Relaxed surfaces of CaY4Cu4Zn (P4/m)

Miller indices refer to the conventional cell with roughly a = 7.9 Å, c = 3.5 Å. A slab's termination, or an adsorbate's site, needn't be the most stable one. Unless it was free, the lattice is the bulk crystal's, which may come from another functional.

A (100) slab (4 Ca, 16 Cu, 16 Y and 4 Zn atoms), relaxed in r2SCAN:
40
Lattice="6.9949 0 0 0 7.8201 0 0 0 30.9402" pbc="T T F"
Ca 0 7.315 7.838
Cu 2.056 4.969 8.887
Cu 4.938 4.969 8.887
Y 3.497 2.411 9.095
Y 0 3.066 9.222
Cu 1.42 0.793 10.257
Cu 5.575 0.793 10.257
Y 3.497 6.56 10.57
Y 0 6.124 10.838
Zn 2.027 3.873 11.353
Zn 4.968 3.873 11.353
Y 3.497 1.524 12.496
Y 0 1.656 12.478
Cu 1.729 7.03 12.915
Cu 5.266 7.03 12.915
Y 0 4.724 13.907
Y 3.497 4.828 13.879
Cu 1.809 2.603 14.711
Cu 5.186 2.603 14.711
Ca 0 7.811 15.429
Ca 3.497 0.009 15.512
Cu 1.689 5.217 16.229
Cu 5.306 5.217 16.229
Y 3.497 3.096 17.034
Y 0 2.992 17.061
Cu 1.769 0.79 18.025
Cu 5.226 0.79 18.025
Y 0 6.296 18.444
Y 3.497 6.164 18.463
Zn 1.47 3.947 19.587
Zn 5.525 3.947 19.587
Y 3.497 1.696 20.102
Y 0 1.26 20.371
Cu 2.077 7.027 20.683
Cu 4.918 7.027 20.683
Y 3.497 4.754 21.718
Y 0 5.41 21.845
Cu 1.441 2.851 22.053
Cu 5.554 2.851 22.053
Ca 3.497 0.505 23.102

A (100) slab (2 Ca, 8 Cu, 8 Y and 2 Zn atoms), relaxed in r2SCAN with the first 8 atoms held:
20
Lattice="3.4974 0 0 0 7.8201 0 0 0 30.1149" pbc="T T F"
Y 0 1.537 12.443
Cu 1.749 6.995 12.882
Y 0 4.793 13.933
Cu 1.749 2.588 14.645
Ca 0 0 15.47
Cu 1.749 5.232 16.295
Y 0 3.027 17.007
Cu 1.749 0.825 18.058
Ca 0 7.541 7.695
Cu 1.749 5.335 8.769
Y 0 3.048 9.198
Cu 1.749 0.837 10.076
Y 0 6.269 10.761
Zn 1.749 3.884 11.518
Y 0 6.275 18.381
Zn 1.749 3.974 19.424
Y 0 1.538 20.314
Cu 1.749 7.035 20.436
Y 0 5.146 21.664
Cu 1.749 2.956 22.117

A (211) slab (5 Ca, 20 Cu, 20 Y and 5 Zn atoms), relaxed in r2SCAN:
50
Lattice="8.5666 0 0 -2.8558 10.0959 0 0 0 25.4706" pbc="T T F"
Y -0.026 0.106 7.715
Ca 5.673 4.11 7.721
Y 2.905 2.024 7.847
Y 0 6.023 7.756
Y 2.898 8.018 7.81
Zn 0.004 9.077 7.898
Cu 2.689 5.021 8.023
Cu 5.795 7.259 7.971
Cu 5.656 0.857 8.138
Cu 0.189 3.093 8.125
Cu 1.234 7.022 10.031
Cu 4.35 9.292 9.997
Zn 1.424 1.001 10.231
Y 7.113 2.113 10.21
Cu -1.146 5.109 10.213
Cu 4.218 2.784 10.298
Ca 4.28 6.097 10.295
Y -1.496 8.031 10.286
Y 1.542 4.079 10.353
Y 1.459 10.005 10.367
Cu 5.738 1.213 12.559
Cu -0.21 9.053 12.621
Zn 0 3.029 12.735
Y 5.681 4.127 12.659
Y 0.087 6.096 12.747
Ca 2.855 8.077 12.735
Y 5.623 10.058 12.724
Y 2.884 1.932 12.812
Cu 5.92 7.102 12.849
Cu 2.828 4.845 12.912
Y 7.024 1.979 15.117
Y 4.251 6.149 15.104
Cu 4.348 3.275 15.173
Zn -1.425 5.057 15.239
Y -1.36 8.123 15.185
Ca 1.43 10.057 15.175
Cu 1.145 0.95 15.258
Y 1.453 3.946 15.26
Cu 4.476 9.132 15.439
Cu 1.36 6.862 15.474
Cu -0.19 2.966 17.346
Cu 2.909 5.201 17.332
Cu 5.877 1.037 17.447
Cu -0.085 8.896 17.5
Y 5.661 4.034 17.624
Zn 5.706 7.078 17.572
Y -0.001 0.035 17.715
Ca 2.893 1.948 17.749
Y 2.812 8.136 17.66
Y 0.025 5.953 17.755

A (130) slab (5 Ca, 20 Cu, 20 Y and 5 Zn atoms), relaxed in r2SCAN:
50
Lattice="3.4974 0 0 0 24.7293 0 0 0 25.6781" pbc="T T F"
Y 0 5.166 7.765
Ca 0 14.844 7.839
Y 0 9.731 7.859
Y 0 19.85 7.921
Y 0 -0.002 7.967
Zn 1.749 2.586 7.952
Cu 1.749 12.124 8.122
Cu 1.749 22.295 8.099
Cu 1.749 17.505 8.168
Cu 1.749 7.44 8.355
Cu 1.749 5.008 9.987
Cu 1.749 19.593 10.207
Cu 1.749 0.257 10.269
Zn 1.749 9.843 10.309
Y 0 12.391 10.311
Y 0 2.6 10.395
Y 0 17.243 10.351
Ca 0 22.262 10.412
Cu 1.749 14.795 10.517
Y 0 7.352 10.568
Cu 1.749 12.414 12.595
Cu 1.749 2.229 12.726
Ca 0 4.946 12.839
Zn 1.749 17.311 12.839
Y 0 19.836 12.774
Y 0 24.66 12.761
Y 0 9.961 12.917
Y 0 14.785 12.904
Cu 1.749 7.663 12.952
Cu 1.749 22.207 13.084
Y 0 2.54 15.11
Cu 1.749 19.826 15.161
Y 0 7.292 15.284
Ca 0 12.359 15.266
Y 0 17.378 15.327
Zn 1.749 0.049 15.369
Cu 1.749 9.634 15.409
Y 0 22.23 15.367
Cu 1.749 15.028 15.471
Cu 1.749 4.884 15.692
Cu 1.749 2.451 17.323
Cu 1.749 17.116 17.51
Cu 1.749 12.326 17.579
Cu 1.749 22.497 17.556
Zn 1.749 7.305 17.726
Y 0 9.893 17.711
Y 0 0.161 17.819
Y 0 14.771 17.757
Ca 0 19.777 17.839
Y 0 4.726 17.913

A (120) slab (6 Ca, 24 Cu, 24 Y and 6 Zn atoms), relaxed in r2SCAN with the first 22 atoms held:
60
Lattice="3.4974 0 0 0 34.9726 0 0 0 25.7918" pbc="T T F"
Zn 1.749 1.749 11.147
Zn 1.749 19.235 11.147
Y 0 4.266 11.419
Y 0 21.752 11.419
Cu 1.749 6.575 12.082
Y 0 9.015 12.127
Cu 1.749 24.062 12.082
Y 0 26.501 12.127
Cu 1.749 11.305 12.477
Cu 1.749 28.792 12.477
Ca 0 13.989 12.896
Ca 0 31.475 12.896
Cu 1.749 16.673 13.315
Cu 1.749 34.159 13.315
Y 0 1.477 13.664
Cu 1.749 3.916 13.709
Y 0 18.963 13.664
Cu 1.749 21.403 13.709
Y 0 6.226 14.373
Y 0 23.712 14.373
Zn 1.749 8.743 14.645
Zn 1.749 26.229 14.645
Zn 1.749 30.035 7.772
Y 0 15.076 8.037
Y 0 32.508 7.958
Y 0 2.004 8.669
Y 0 19.492 8.685
Cu 1.749 17.187 8.816
Cu 1.749 34.661 8.82
Cu 1.749 4.317 9.213
Cu 1.749 21.834 9.218
Ca 0 6.997 9.298
Ca 0 24.504 9.304
Cu 1.749 9.551 10.001
Cu 1.749 27.101 9.958
Y 0 11.956 10.141
Cu 1.749 14.384 10.129
Y 0 29.442 10.106
Cu 1.749 31.953 10.146
Y 0 16.731 10.985
Y 0 34.225 10.983
Y 0 11.248 14.807
Y 0 28.725 14.809
Cu 1.749 30.998 15.646
Cu 1.749 13.595 15.663
Y 0 16.022 15.651
Y 0 33.509 15.686
Cu 1.749 0.877 15.834
Cu 1.749 18.427 15.791
Ca 0 3.474 16.487
Ca 0 20.981 16.494
Cu 1.749 6.144 16.573
Cu 1.749 23.661 16.578
Cu 1.749 10.791 16.976
Cu 1.749 28.29 16.971
Y 0 8.486 17.107
Y 0 25.974 17.123
Y 0 12.902 17.755
Y 0 30.443 17.834
Zn 1.749 32.916 18.02

A (201) slab (4 Ca, 16 Cu, 16 Y and 4 Zn atoms), relaxed in r2SCAN with the first 16 atoms held:
40
Lattice="7.8201 0 0 0 10.492 0 0 0 25.3052" pbc="T T F"
Cu 6.995 9.729 10.679
Y 6.283 6.92 10.845
Cu 5.232 4.113 11.01
Y 4.793 1.186 11.282
Zn 3.91 8.744 11.56
Y 3.027 5.809 11.839
Cu 2.588 2.882 12.11
Y 1.537 0.075 12.275
Cu 0.825 7.758 12.442
Ca 0 4.663 12.864
Cu 6.995 1.569 13.286
Y 6.283 9.251 13.452
Cu 5.232 6.444 13.617
Y 4.793 3.518 13.888
Zn 3.91 0.583 14.167
Y 3.027 8.141 14.446
Ca 0.161 0.275 7.745
Y 6.4 4.655 8.322
Cu 6.895 7.654 8.322
Cu 5.507 1.878 8.694
Y 4.736 9.446 8.7
Zn 4.029 6.399 9.029
Y 3.084 3.455 9.187
Cu 2.512 0.526 9.614
Y 1.549 8.154 9.675
Cu 0.837 5.344 9.939
Ca 0.02 2.403 10.441
Y 1.528 2.428 14.799
Cu 2.659 5.246 14.865
Cu 0.822 10.15 14.995
Ca 0.027 7.191 15.599
Cu 7.083 3.861 15.933
Y 6.271 1.045 16.116
Cu 5.066 8.743 16.118
Y 4.874 5.726 16.521
Zn 3.793 2.851 16.679
Cu 2.726 7.392 17.035
Y 2.814 10.41 17.007
Cu 0.864 2.037 17.308
Y 1.586 4.731 17.458
